Relaxed point defects in GeSi3 (P-4m2)

Each is one defect in a periodic cell, named by the atoms that it adds and removes. Nearby atoms may have rearranged, and its site needn't be the most stable one. Unless it was free, the lattice is the bulk crystal's, which may come from another functional.

Al in place of one Si atom (AlGe24Si71, charge -1), relaxed in r2SCAN:
96
Lattice="7.7696 0 -10.9855 3.8848 11.6544 -5.4928 7.7696 3.8848 10.9855" pbc="T T T"
Si 9.724 9.716 -13.739
Si 9.709 7.777 -12.394
Si 9.685 11.656 -12.376
Si 13.612 11.653 -12.382
Ge 7.775 7.781 -10.986
Ge 11.65 7.764 -10.988
Ge 7.76 11.648 -10.97
Ge 11.65 11.656 -11
Al 7.769 1.946 -9.575
Si 7.767 5.835 -9.606
Si 11.642 5.824 -9.582
Si 7.763 9.713 -9.583
Si 11.65 9.719 -9.59
Si 15.532 13.59 -9.592
Si 9.767 1.938 -8.209
Si 5.833 5.814 -8.245
Si 9.698 5.816 -8.246
Si 5.835 9.698 -8.247
Si 9.709 9.708 -8.243
Si 13.593 9.705 -8.245
Si 13.593 13.593 -8.244
Si 5.805 3.876 -6.887
Si 9.733 3.881 -6.886
Si 5.825 7.76 -6.899
Si 9.71 7.763 -6.9
Si 13.593 7.768 -6.894
Si 5.816 11.635 -6.905
Si 9.702 11.657 -6.897
Si 13.597 11.652 -6.898
Ge 3.882 3.888 -5.479
Ge 7.769 3.878 -5.508
Ge 11.657 3.897 -5.478
Ge 7.768 7.768 -5.497
Ge 11.65 7.769 -5.494
Ge 7.758 11.659 -5.497
Ge 11.648 11.66 -5.505
Ge 15.539 11.654 -5.495
Si 3.878 1.946 -4.085
Si 7.766 1.945 -4.093
Si 3.881 5.832 -4.092
Si 7.769 5.823 -4.096
Si 11.667 5.838 -4.075
Si 3.885 9.707 -4.116
Si 7.764 9.717 -4.092
Si 11.648 9.725 -4.1
Si 15.539 9.716 -4.089
Si 11.67 13.601 -4.09
Si 15.55 13.604 -4.09
Si 5.823 1.939 -2.751
Si 1.952 5.835 -2.756
Si 5.826 5.824 -2.751
Si 9.712 5.825 -2.751
Si 5.818 9.712 -2.756
Si 9.708 9.706 -2.753
Si 13.585 9.716 -2.762
Si 9.732 13.593 -2.755
Si 13.609 13.594 -2.752
Si 1.94 1.938 -2.741
Si 13.601 5.83 -2.732
Si 1.932 3.904 -1.415
Si 5.819 3.884 -1.402
Si 9.716 3.885 -1.401
Si 13.604 3.865 -1.413
Si 5.823 7.774 -1.406
Si 9.715 7.768 -1.399
Si 13.607 7.793 -1.408
Si 9.711 11.651 -1.404
Si 13.6 11.656 -1.403
Ge 3.873 3.878 -0.004
Ge 7.767 3.883 -0.007
Ge 11.662 3.889 -0.004
Ge 7.766 7.765 -0.004
Ge 11.663 7.759 -0.002
Ge 15.542 7.791 -0.027
Ge 7.769 11.633 0.005
Ge 11.654 11.649 -0.003
Si 3.905 1.945 1.417
Si 7.753 5.827 1.404
Si 11.632 5.828 1.42
Si 7.776 9.704 1.412
Si 11.658 9.708 1.402
Si 11.653 13.596 1.404
Si 5.814 5.823 2.741
Si 9.689 5.822 2.741
Si 9.717 9.699 2.747
Si 9.698 13.585 2.732
Si 13.543 5.819 2.776
Si 5.823 3.883 4.092
Si 9.709 3.883 4.093
Si 9.714 7.765 4.097
Si 9.711 11.648 4.088
Ge 7.766 3.884 5.492
Ge 7.768 7.766 5.492
Ge 11.655 11.639 5.489
Ge 11.653 15.517 5.467
Si 7.767 5.829 6.903

One interstitial H atom (Ge12HSi36, charge +1), loosely relaxed in r2SCAN:
49
Lattice="-3.8848 -7.7696 -5.4928 3.8848 -7.7696 5.4928 -7.7696 3.8848 5.4928" pbc="T T T"
H -2.837 -5.736 -3.556
Si -5.9 -5.828 -2.711
Si -1.99 -11.639 -1.45
Si -5.823 -7.78 -1.401
Si -1.927 -7.817 -1.354
Si -5.827 -3.872 -1.402
Si -1.92 -3.836 -1.344
Ge -7.76 -7.769 0.012
Ge -3.891 -7.76 0.014
Ge -7.77 -3.895 0.014
Ge -3.892 -3.893 0.016
Si -0.33 -13.596 1.163
Si -3.891 -9.711 1.397
Si -0.016 -9.726 1.411
Si -7.753 -5.833 1.407
Si -3.882 -5.828 1.414
Si -0.005 -5.829 1.408
Si -7.669 -1.944 1.39
Si -3.854 -1.944 1.399
Si 0 -1.93 1.408
Si -5.83 -9.713 2.743
Si -1.957 -9.707 2.749
Si -9.707 -5.812 2.724
Si -5.82 -5.83 2.761
Si -1.942 -5.829 2.757
Si -5.765 -1.945 2.769
Si -1.931 -1.946 2.754
Si -9.4 -1.938 2.964
Si 1.899 -7.783 4.05
Si -5.82 -11.647 4.084
Si -5.825 -7.783 4.085
Si -1.954 -7.771 4.09
Si -5.812 -3.892 4.097
Si -1.947 -3.888 4.089
Si -5.811 0.003 4.095
Ge -7.813 -7.711 5.42
Ge -3.892 -7.764 5.506
Ge -0.014 -7.775 5.496
Ge -7.74 -3.892 5.522
Ge -3.878 -3.886 5.504
Ge -0.012 -3.878 5.495
Ge -7.734 0.008 5.527
Si -3.888 -5.826 6.897
Si -0.038 -5.827 6.882
Si -3.887 -1.944 6.893
Si -5.836 -5.844 8.223
Si -1.957 -5.827 8.249
Si -5.833 -1.943 8.228
Ge -3.916 -3.941 10.92

One interstitial H atom (Ge12HSi36, charge -1), relaxed in r2SCAN:
49
Lattice="-3.8848 -7.7696 -5.4928 3.8848 -7.7696 5.4928 -7.7696 3.8848 5.4928" pbc="T T T"
Si -5.786 -5.834 -2.747
H -3.573 -7.752 -2.592
Si -2.213 -7.766 -1.624
Si -1.912 -11.676 -1.425
Si -5.785 -7.781 -1.416
Si -5.797 -3.889 -1.414
Si -1.907 -3.864 -1.436
Ge -0.146 -7.768 -0.106
Ge -3.856 -11.651 -0.008
Ge -11.624 -3.893 -0.006
Ge -7.747 -3.885 -0.01
Ge -3.846 -3.897 -0.011
Ge -3.905 -7.78 0.066
Si 0.012 -9.691 1.34
Si 0.014 -5.855 1.343
Si 0.043 -13.614 1.401
Si -3.862 -9.726 1.422
Si -7.735 -5.846 1.373
Si -3.859 -5.822 1.419
Si -3.844 -1.956 1.394
Si -7.724 -1.924 1.37
Si 0.038 -1.949 1.392
Si -5.815 -9.717 2.739
Si -1.9 -9.72 2.738
Si -9.672 -5.889 2.705
Si -5.807 -5.81 2.741
Si -1.897 -5.819 2.734
Si -1.898 -1.952 2.742
Si -9.657 -1.872 2.698
Si -5.794 -1.948 2.736
Si -5.81 -11.659 4.069
Si -5.81 -7.766 4.065
Si -1.9 -7.766 4.062
Si 1.974 -7.773 4.064
Si -5.87 -3.881 4.097
Si -1.925 -3.886 4.079
Si -5.808 -0.002 4.069
Ge -7.749 -7.785 5.486
Ge -3.85 -7.762 5.457
Ge 0.037 -7.776 5.487
Ge -3.894 -3.883 5.472
Ge -7.75 0.001 5.476
Ge -3.857 -0.01 5.462
Si -3.864 -5.826 6.871
Si 0.038 -5.829 6.882
Si -3.872 -1.945 6.877
Si -5.818 -5.82 8.209
Si -1.914 -5.831 8.219
Si -5.822 -1.954 8.217

One interstitial Na atom (Ge24NaSi72, charge +1), relaxed in r2SCAN:
97
Lattice="7.7696 0 -10.9855 3.8848 11.6544 -5.4928 7.7696 3.8848 10.9855" pbc="T T T"
Si 9.71 7.79 -12.381
Si 9.703 11.64 -12.373
Si 13.596 11.637 -12.371
Ge 11.656 7.78 -10.991
Ge 11.65 11.658 -10.983
Si 7.76 5.848 -9.575
Si 11.648 5.857 -9.568
Si 7.78 9.709 -9.595
Si 11.652 9.72 -9.582
Si 15.533 13.599 -9.578
Si 7.659 1.946 -9.5
Si 9.712 1.941 -8.183
Si 9.702 5.824 -8.239
Si 9.712 9.701 -8.242
Si 13.592 9.711 -8.243
Si 5.825 11.545 -6.977
Si 5.818 3.895 -6.879
Si 9.707 3.9 -6.875
Si 5.824 7.749 -6.889
Si 9.715 7.766 -6.894
Si 13.591 7.774 -6.899
Si 9.731 11.652 -6.908
Si 13.589 11.659 -6.905
Ge 7.76 3.884 -5.488
Ge 11.653 3.884 -5.484
Ge 7.772 7.757 -5.503
Ge 11.654 7.766 -5.496
Ge 7.808 11.61 -5.497
Ge 11.659 11.651 -5.494
Ge 15.524 11.658 -5.505
Ge 19.379 15.505 -5.5
Si 3.894 1.946 -4.104
Si 7.766 1.947 -4.088
Si 3.894 5.836 -4.104
Si 7.765 5.83 -4.087
Si 11.649 5.832 -4.086
Si 3.882 9.7 -4.086
Si 7.769 9.688 -4.083
Si 11.654 9.712 -4.094
Si 15.518 9.719 -4.11
Si 11.675 13.602 -4.101
Si 15.542 13.594 -4.09
Si 9.714 9.701 -2.753
Si 13.59 9.719 -2.75
Si 17.476 9.79 -2.805
Si 13.604 13.595 -2.751
Si 5.825 1.943 -2.75
Si 9.705 1.944 -2.749
Si 5.825 5.833 -2.748
Si 9.706 5.825 -2.747
Si 13.593 5.826 -2.75
Si 5.825 9.707 -2.75
Si 9.79 13.592 -2.693
Si 17.479 13.6 -2.75
Si 1.94 3.996 -1.479
Si 5.839 3.89 -1.41
Si 9.706 3.887 -1.403
Si 13.569 3.881 -1.415
Si 5.828 7.773 -1.399
Si 9.705 7.767 -1.401
Si 13.57 7.775 -1.414
Si 9.709 11.631 -1.392
Si 13.588 11.659 -1.403
Na 1.942 1.942 0
Ge 3.92 3.928 0.006
Ge 7.77 3.893 0.001
Ge 11.642 3.876 0.001
Ge 7.767 7.774 0
Ge 11.642 7.776 0.001
Ge 15.493 7.806 -0.003
Ge 11.648 11.643 -0.002
Ge 7.769 11.654 0.008
Ge 15.534 11.655 -0.014
Ge 15.529 15.533 -0.002
Si 7.759 5.837 1.403
Si 11.628 5.83 1.391
Si 7.766 9.715 1.407
Si 11.65 9.715 1.409
Si 11.634 13.595 1.386
Si 3.992 1.941 1.481
Si 5.825 5.828 2.747
Si 9.698 5.823 2.74
Si 9.707 9.707 2.745
Si 13.589 9.7 2.747
Si 13.592 13.513 2.688
Si 9.705 13.584 2.744
Si 13.513 5.823 2.8
Si 5.826 3.899 4.106
Si 9.709 3.886 4.085
Si 9.707 7.767 4.084
Si 9.702 11.649 4.092
Ge 7.773 3.889 5.488
Ge 7.766 7.77 5.478
Ge 11.642 7.774 5.489
Ge 11.649 11.653 5.479
Si 7.756 5.835 6.884
Si 9.71 5.828 8.189

One interstitial Cu atom (CuGe24Si72, charge +1), relaxed in r2SCAN:
97
Lattice="7.7696 0 -10.9855 3.8848 11.6544 -5.4928 7.7696 3.8848 10.9855" pbc="T T T"
Si 9.712 9.714 -13.733
Si 9.713 7.779 -12.383
Si 13.596 11.646 -12.384
Si 9.709 11.65 -12.377
Ge 11.655 7.771 -10.987
Ge 11.654 11.653 -10.986
Si 7.72 1.95 -9.552
Si 7.772 5.849 -9.568
Si 11.651 5.845 -9.568
Si 7.777 9.714 -9.588
Si 11.66 9.716 -9.58
Si 15.535 13.602 -9.586
Si 9.711 1.941 -8.225
Si 9.712 5.833 -8.236
Si 9.715 9.707 -8.245
Si 13.6 9.71 -8.241
Si 13.597 13.594 -8.243
Si 5.826 3.891 -6.884
Si 9.711 3.898 -6.893
Si 5.827 7.759 -6.888
Si 9.711 7.777 -6.891
Si 13.595 7.773 -6.892
Si 5.828 11.606 -6.927
Si 9.727 11.658 -6.909
Si 13.596 11.656 -6.899
Ge 7.771 3.884 -5.494
Ge 11.653 3.886 -5.495
Ge 7.771 7.766 -5.494
Ge 11.653 7.773 -5.496
Ge 7.796 11.628 -5.495
Ge 11.658 11.656 -5.497
Ge 15.537 11.66 -5.5
Ge 19.399 15.516 -5.496
Si 3.895 1.949 -4.093
Si 7.774 1.946 -4.092
Si 3.89 5.834 -4.092
Si 7.774 5.83 -4.087
Si 11.651 5.835 -4.094
Si 3.89 9.704 -4.076
Si 7.767 9.701 -4.076
Si 11.651 9.718 -4.093
Si 15.528 9.72 -4.098
Si 11.671 13.602 -4.094
Si 15.544 13.601 -4.091
Si 5.832 1.941 -2.755
Si 5.829 5.828 -2.751
Si 13.592 5.825 -2.754
Si 13.592 9.714 -2.752
Si 17.477 9.746 -2.775
Si 9.715 5.824 -2.749
Si 5.829 9.705 -2.742
Si 9.715 9.706 -2.747
Si 9.756 13.595 -2.72
Si 13.607 13.595 -2.747
Si 1.937 3.928 -1.427
Si 5.841 3.883 -1.416
Si 9.71 3.885 -1.406
Si 13.581 3.888 -1.415
Si 5.827 7.767 -1.398
Si 9.707 7.767 -1.402
Si 13.578 7.769 -1.416
Si 9.711 11.645 -1.396
Si 13.594 11.656 -1.404
Cu 1.948 1.929 0.005
Ge 3.909 3.909 -0.002
Ge 7.772 3.887 -0.001
Ge 11.649 3.884 -0.002
Ge 7.768 7.772 -0.001
Ge 11.648 7.77 -0.002
Ge 15.507 7.796 0
Ge 11.655 11.646 -0.003
Ge 7.769 11.654 0
Ge 15.536 11.655 -0.008
Si 3.932 1.948 1.435
Si 7.765 5.833 1.401
Si 11.638 5.831 1.398
Si 7.771 9.716 1.404
Si 11.654 9.712 1.405
Si 11.643 13.595 1.395
Si 5.829 5.828 2.748
Si 9.702 5.826 2.745
Si 9.713 9.711 2.745
Si 13.592 9.705 2.746
Si 13.595 13.549 2.714
Si 9.708 13.592 2.741
Si 13.553 5.824 2.772
Si 5.828 3.895 4.1
Si 9.709 3.887 4.089
Si 9.708 7.771 4.09
Si 9.709 11.656 4.09
Ge 7.774 3.884 5.495
Ge 11.646 3.885 5.492
Ge 7.77 7.771 5.49
Ge 11.647 7.773 5.491
Ge 11.65 11.657 5.488
Si 7.761 5.832 6.895
Si 9.714 5.823 8.223

One interstitial Cu atom (CuGe24Si72, charge -1), relaxed in r2SCAN:
97
Lattice="7.7696 0 -10.9855 3.8848 11.6544 -5.4928 7.7696 3.8848 10.9855" pbc="T T T"
Cu 11.591 11.659 -13.7
Si 9.708 7.772 -12.392
Si 13.617 11.659 -12.365
Si 9.641 11.658 -12.342
Ge 11.649 7.77 -10.985
Ge 11.639 11.648 -10.936
Si 7.763 1.988 -9.609
Si 7.766 5.838 -9.579
Si 11.648 5.831 -9.576
Si 7.76 9.696 -9.555
Si 15.532 13.611 -9.564
Si 11.646 9.7 -9.548
Si 9.71 1.947 -8.246
Si 9.704 5.822 -8.244
Si 9.701 9.705 -8.225
Si 13.594 9.704 -8.228
Si 5.823 3.894 -6.9
Si 9.703 3.889 -6.903
Si 5.829 7.769 -6.912
Si 9.699 7.767 -6.9
Si 13.591 7.77 -6.892
Si 5.838 11.662 -6.921
Si 9.704 11.661 -6.899
Si 13.588 11.659 -6.899
Ge 7.765 3.885 -5.497
Ge 11.642 3.884 -5.493
Ge 7.761 7.766 -5.494
Ge 11.642 7.768 -5.496
Ge 7.764 11.653 -5.494
Ge 11.645 11.656 -5.497
Ge 15.532 11.658 -5.496
Si 3.877 1.963 -4.064
Si 7.762 1.964 -4.065
Si 3.882 5.824 -4.08
Si 7.758 5.832 -4.082
Si 11.642 5.834 -4.084
Si 3.883 9.682 -4.117
Si 7.762 9.714 -4.082
Si 11.642 9.722 -4.088
Si 15.534 9.722 -4.085
Si 11.644 13.602 -4.081
Si 15.536 13.604 -4.079
Si 13.584 5.83 -2.754
Si 13.585 9.719 -2.756
Si 5.82 1.945 -2.738
Si 9.706 1.946 -2.739
Si 5.821 5.825 -2.743
Si 9.702 5.827 -2.747
Si 5.827 9.701 -2.744
Si 9.701 9.713 -2.748
Si 9.704 13.592 -2.741
Si 13.59 13.598 -2.748
Si 17.473 13.588 -2.741
Si 1.945 3.899 -1.422
Si 5.819 3.892 -1.402
Si 9.702 3.894 -1.402
Si 13.576 3.896 -1.419
Si 5.825 7.771 -1.401
Si 9.703 7.776 -1.409
Si 13.574 7.784 -1.426
Si 9.711 11.656 -1.405
Si 13.591 11.66 -1.406
Ge 15.529 7.807 -0.051
Ge 3.875 3.885 -0.004
Ge 7.761 3.886 0.004
Ge 11.645 3.887 0.001
Ge 7.765 7.763 0.002
Ge 11.646 7.767 -0.005
Ge 7.789 11.647 0.036
Ge 11.652 11.652 -0.001
Ge 15.535 11.653 -0.005
Si 3.88 1.951 1.408
Si 7.766 5.83 1.419
Si 11.652 5.835 1.413
Si 7.766 9.7 1.427
Si 11.651 9.712 1.409
Si 11.647 13.601 1.41
Si 5.821 5.825 2.749
Si 9.71 9.698 2.749
Si 13.599 9.706 2.737
Si 9.705 13.6 2.745
Si 13.588 13.588 2.746
Si 9.71 5.824 2.751
Si 13.588 5.83 2.751
Si 5.816 3.887 4.092
Si 9.69 3.889 4.084
Si 9.71 7.769 4.093
Si 9.695 11.655 4.073
Ge 7.756 3.886 5.495
Ge 11.595 3.879 5.545
Ge 7.764 7.769 5.494
Ge 11.651 7.762 5.492
Ge 11.648 11.616 5.457
Si 7.762 5.834 6.907
Si 9.705 5.833 8.238
Si 9.713 9.716 8.231
Ge 7.77 3.888 10.939

One interstitial Al atom (AlGe12Si36, charge +3), loosely relaxed in r2SCAN:
49
Lattice="-3.8848 -7.7696 -5.4928 3.8848 -7.7696 5.4928 -7.7696 3.8848 5.4928" pbc="T T T"
Si -1.937 -9.738 -2.718
Si -5.915 -5.862 -2.664
Si -1.943 -5.844 -2.677
Si -1.967 -11.693 -1.409
Si -5.822 -7.819 -1.377
Si -1.941 -7.816 -1.381
Si -5.796 -3.883 -1.406
Si -1.942 -3.878 -1.381
Ge -0.046 -11.627 0.023
Ge -3.884 -7.781 0.014
Ge 0.002 -7.765 0.013
Ge -7.731 -3.931 0.005
Ge -3.886 -3.91 0.025
Ge -0.007 -3.898 0.021
Ge -0.034 -0.035 0.016
Si -3.851 -9.726 1.391
Si 0.019 -9.691 1.42
Si -7.792 -5.869 1.42
Si -3.86 -5.854 1.403
Si -0.011 -5.837 1.41
Si -3.855 -1.966 1.4
Si 0.017 -1.974 1.435
Si -0.083 -13.589 1.489
Si -7.69 -1.955 1.477
Si -5.822 -9.751 2.697
Si -1.931 -9.734 2.741
Si -5.816 -5.792 2.705
Si 1.929 -5.842 2.744
Si 1.944 -9.722 2.772
Si -1.94 -5.842 2.762
Si -5.738 -1.984 2.815
Si -1.932 -1.966 2.76
Si -5.818 -11.752 4.017
Si -5.833 -7.752 4.042
Si -1.907 -7.8 4.062
Si 1.921 -7.766 4.075
Si -5.822 -3.924 4.126
Si -1.933 -3.908 4.091
Si -5.83 -0.042 4.128
Al -5.837 -9.755 5.52
Ge -3.836 -7.765 5.496
Ge -0.001 -7.794 5.513
Ge -3.864 -3.897 5.498
Ge -0.008 -3.894 5.503
Ge -3.875 -0.023 5.508
Si -3.907 -5.826 6.906
Si 0.001 -5.841 6.874
Si -3.915 -1.964 6.898
Si -1.943 -5.944 8.199

One interstitial Al atom (AlGe24Si72, charge +1), relaxed in r2SCAN:
97
Lattice="7.7696 0 -10.9855 3.8848 11.6544 -5.4928 7.7696 3.8848 10.9855" pbc="T T T"
Al 11.638 11.662 -13.735
Si 9.707 7.752 -12.381
Si 9.606 11.657 -12.324
Si 13.677 11.656 -12.329
Ge 11.651 7.765 -10.984
Ge 11.644 11.648 -10.916
Si 7.762 2.054 -9.646
Si 7.769 5.85 -9.582
Si 11.65 5.826 -9.58
Si 7.76 9.686 -9.552
Si 15.535 13.621 -9.562
Si 11.646 9.687 -9.547
Si 9.729 1.967 -8.246
Si 9.706 5.824 -8.249
Si 9.699 9.703 -8.224
Si 13.597 9.7 -8.226
Si 5.824 3.904 -6.886
Si 9.706 3.9 -6.89
Si 5.841 7.76 -6.919
Si 9.703 7.763 -6.896
Si 13.59 7.763 -6.887
Si 5.85 11.658 -6.928
Si 9.705 11.656 -6.895
Si 13.585 11.654 -6.897
Ge 7.767 3.889 -5.493
Ge 11.65 3.887 -5.492
Ge 7.765 7.76 -5.498
Ge 11.644 7.767 -5.496
Ge 7.765 11.653 -5.495
Ge 11.645 11.655 -5.498
Ge 15.529 11.651 -5.5
Si 3.882 9.622 -4.151
Si 3.876 1.967 -4.058
Si 7.764 1.972 -4.063
Si 3.885 5.812 -4.084
Si 7.761 5.833 -4.084
Si 11.642 5.834 -4.089
Si 7.776 9.709 -4.098
Si 11.641 9.72 -4.098
Si 15.532 9.716 -4.094
Si 11.644 13.598 -4.09
Si 15.521 13.598 -4.095
Si 13.584 5.832 -2.759
Si 9.706 9.71 -2.751
Si 13.583 9.724 -2.765
Si 5.818 1.941 -2.736
Si 9.71 1.944 -2.736
Si 5.824 5.819 -2.748
Si 9.704 5.824 -2.749
Si 5.849 9.677 -2.745
Si 9.708 13.592 -2.74
Si 13.584 13.594 -2.747
Si 17.452 13.561 -2.745
Si 1.962 3.899 -1.432
Si 5.824 3.888 -1.399
Si 9.7 3.891 -1.398
Si 13.564 3.895 -1.421
Si 5.829 7.752 -1.388
Si 9.7 7.771 -1.41
Si 13.561 7.787 -1.437
Si 9.728 11.652 -1.408
Si 13.59 11.656 -1.404
Ge 15.531 7.863 -0.098
Ge 3.88 3.888 -0.007
Ge 7.762 3.884 0.004
Ge 11.641 3.886 0
Ge 7.771 7.757 0.004
Ge 11.643 7.772 -0.011
Ge 11.658 11.652 0.002
Ge 15.527 11.659 -0.005
Ge 7.849 11.643 0.073
Si 3.892 1.952 1.394
Si 7.764 5.823 1.414
Si 11.635 5.838 1.396
Si 7.77 9.683 1.43
Si 11.649 9.711 1.401
Si 11.647 13.599 1.402
Si 5.821 5.824 2.747
Si 13.565 5.857 2.747
Si 9.714 9.687 2.748
Si 13.599 9.703 2.726
Si 9.71 13.599 2.744
Si 13.584 13.579 2.741
Si 9.705 5.824 2.751
Si 5.817 3.886 4.093
Si 9.68 3.886 4.084
Si 9.708 7.761 4.1
Si 9.682 11.646 4.064
Ge 11.648 11.568 5.417
Ge 7.751 3.886 5.496
Ge 7.762 7.767 5.494
Ge 11.646 7.753 5.492
Ge 11.558 3.878 5.572
Si 7.76 5.832 6.899
Si 9.7 5.838 8.233
Si 9.713 9.712 8.217
Ge 7.77 3.889 10.915

One interstitial Al atom (AlGe24Si72, charge +2, atomic moments summing to 0.4 μB), relaxed in r2SCAN:
97
Lattice="7.7696 0 -10.9855 3.8848 11.6544 -5.4928 7.7696 3.8848 10.9855" pbc="T T T"
Al 11.642 11.658 -13.726
Si 9.713 7.749 -12.369
Si 9.606 11.657 -12.317
Si 13.684 11.653 -12.319
Ge 11.653 7.76 -10.977
Ge 11.645 11.651 -10.917
Si 7.765 2.05 -9.642
Si 11.653 5.826 -9.572
Si 7.771 5.854 -9.569
Si 7.764 9.69 -9.553
Si 11.65 9.683 -9.551
Si 15.535 13.626 -9.558
Si 9.735 1.968 -8.238
Si 9.711 5.826 -8.239
Si 9.704 9.706 -8.223
Si 13.597 9.705 -8.222
Si 13.595 13.594 -8.225
Si 5.826 3.904 -6.874
Si 9.703 3.902 -6.876
Si 5.846 7.76 -6.909
Si 9.71 7.766 -6.885
Si 13.591 7.763 -6.885
Si 5.856 11.654 -6.912
Si 9.712 11.655 -6.889
Si 13.585 11.655 -6.888
Ge 7.766 3.895 -5.484
Ge 11.653 3.889 -5.491
Ge 7.768 7.76 -5.491
Ge 11.65 7.768 -5.489
Ge 15.529 11.647 -5.492
Ge 7.773 11.651 -5.491
Ge 11.647 11.653 -5.489
Si 3.878 1.967 -4.056
Si 7.766 1.978 -4.065
Si 3.887 5.809 -4.074
Si 7.766 5.837 -4.077
Si 11.644 5.833 -4.085
Si 3.882 9.616 -4.148
Si 7.784 9.713 -4.098
Si 11.645 9.716 -4.092
Si 15.53 9.713 -4.088
Si 11.647 13.598 -4.089
Si 15.516 13.6 -4.098
Si 13.589 5.828 -2.753
Si 13.585 9.719 -2.756
Si 5.822 1.939 -2.732
Si 5.827 5.818 -2.742
Si 9.708 5.823 -2.743
Si 5.852 9.677 -2.742
Si 9.712 9.705 -2.743
Si 9.712 13.595 -2.738
Si 13.585 13.592 -2.742
Si 17.449 13.561 -2.743
Si 1.964 3.894 -1.417
Si 5.827 3.886 -1.39
Si 9.698 3.889 -1.397
Si 13.562 3.892 -1.411
Si 5.823 7.75 -1.38
Si 9.702 7.766 -1.401
Si 13.561 7.779 -1.424
Si 9.734 11.651 -1.408
Si 13.592 11.654 -1.401
Ge 15.531 7.871 -0.083
Ge 3.883 3.889 0.003
Ge 7.765 3.883 0.009
Ge 11.638 3.884 0
Ge 7.771 7.761 0.005
Ge 11.644 7.773 -0.002
Ge 11.662 11.653 0.006
Ge 15.528 11.661 -0.004
Ge 7.864 11.649 0.079
Si 3.899 1.944 1.394
Si 7.762 5.825 1.411
Si 11.63 5.83 1.394
Si 7.767 9.685 1.43
Si 11.648 9.713 1.405
Si 11.647 13.6 1.403
Si 13.563 5.856 2.75
Si 13.593 9.702 2.733
Si 13.582 13.583 2.746
Si 5.824 5.825 2.751
Si 9.702 5.826 2.752
Si 9.715 9.691 2.751
Si 9.715 13.596 2.75
Si 5.818 3.886 4.094
Si 9.677 3.885 4.083
Si 9.705 7.762 4.102
Si 9.68 11.648 4.073
Ge 11.649 11.556 5.419
Ge 7.75 3.885 5.498
Ge 7.763 7.768 5.496
Ge 11.642 7.758 5.493
Ge 11.547 3.883 5.571
Si 7.76 5.83 6.898
Si 9.695 5.833 8.239
Si 9.707 9.71 8.226
Ge 7.769 3.886 10.927

One interstitial Mg atom (Ge24MgSi72, charge +2), relaxed in r2SCAN:
97
Lattice="7.7696 0 -10.9855 3.8848 11.6544 -5.4928 7.7696 3.8848 10.9855" pbc="T T T"
Si 9.714 7.793 -12.378
Si 9.707 11.641 -12.369
Si 13.596 11.634 -12.37
Ge 11.657 7.775 -10.989
Ge 11.651 11.654 -10.979
Si 7.771 5.856 -9.563
Si 11.65 5.857 -9.562
Si 7.785 9.709 -9.597
Si 11.658 9.716 -9.578
Si 15.53 13.601 -9.582
Si 7.659 1.948 -9.499
Si 9.711 1.941 -8.184
Si 9.711 5.834 -8.233
Si 9.714 9.701 -8.245
Si 13.598 9.71 -8.24
Si 13.592 13.593 -8.24
Si 5.828 11.547 -6.976
Si 5.822 3.901 -6.874
Si 9.712 3.91 -6.878
Si 5.829 7.748 -6.885
Si 9.713 7.776 -6.887
Si 13.592 7.774 -6.893
Si 9.736 11.654 -6.912
Si 13.593 11.656 -6.901
Ge 7.766 3.885 -5.487
Ge 11.656 3.885 -5.484
Ge 7.773 7.761 -5.496
Ge 11.655 7.77 -5.496
Ge 7.813 11.611 -5.494
Ge 11.661 11.652 -5.492
Ge 15.531 11.664 -5.506
Ge 19.379 15.498 -5.497
Si 3.906 1.947 -4.106
Si 7.773 1.947 -4.09
Si 3.901 5.839 -4.103
Si 7.774 5.831 -4.084
Si 11.646 5.836 -4.092
Si 3.889 9.693 -4.073
Si 7.767 9.69 -4.071
Si 11.648 9.713 -4.094
Si 15.512 9.723 -4.112
Si 11.682 13.601 -4.1
Si 15.541 13.6 -4.093
Si 5.832 1.939 -2.753
Si 5.829 5.832 -2.75
Si 13.587 5.825 -2.754
Si 13.588 9.715 -2.754
Si 17.474 9.799 -2.816
Si 17.475 13.603 -2.752
Si 9.713 5.824 -2.745
Si 5.828 9.703 -2.741
Si 9.716 9.702 -2.747
Si 9.803 13.595 -2.683
Si 13.609 13.594 -2.747
Si 1.939 3.993 -1.481
Si 5.851 3.884 -1.42
Si 9.708 3.884 -1.407
Si 13.568 3.886 -1.42
Si 5.828 7.767 -1.395
Si 9.705 7.766 -1.401
Si 13.566 7.77 -1.42
Si 9.709 11.632 -1.387
Si 13.59 11.655 -1.407
Mg 1.937 1.947 0.006
Ge 3.926 3.929 -0.001
Ge 7.775 3.89 0.001
Ge 11.644 3.881 -0.002
Ge 7.768 7.773 -0.001
Ge 11.643 7.775 -0.001
Ge 15.489 7.813 -0.001
Ge 11.656 11.639 -0.004
Ge 7.77 11.653 0.009
Ge 15.532 11.652 -0.016
Ge 15.525 15.533 -0.006
Si 7.76 5.835 1.398
Si 11.62 5.831 1.39
Si 7.767 9.713 1.406
Si 11.648 9.712 1.408
Si 11.627 13.592 1.384
Si 3.992 1.947 1.484
Si 5.831 5.832 2.747
Si 9.693 5.827 2.744
Si 9.707 9.71 2.744
Si 13.587 9.701 2.742
Si 13.591 13.503 2.677
Si 9.702 13.587 2.741
Si 13.5 5.826 2.805
Si 5.827 3.908 4.109
Si 9.707 3.888 4.083
Si 9.704 7.772 4.085
Si 9.703 11.653 4.088
Ge 7.777 3.885 5.493
Ge 7.767 7.772 5.484
Ge 11.638 7.777 5.488
Ge 11.647 11.656 5.477
Si 7.748 5.835 6.886
Si 9.714 5.824 8.185
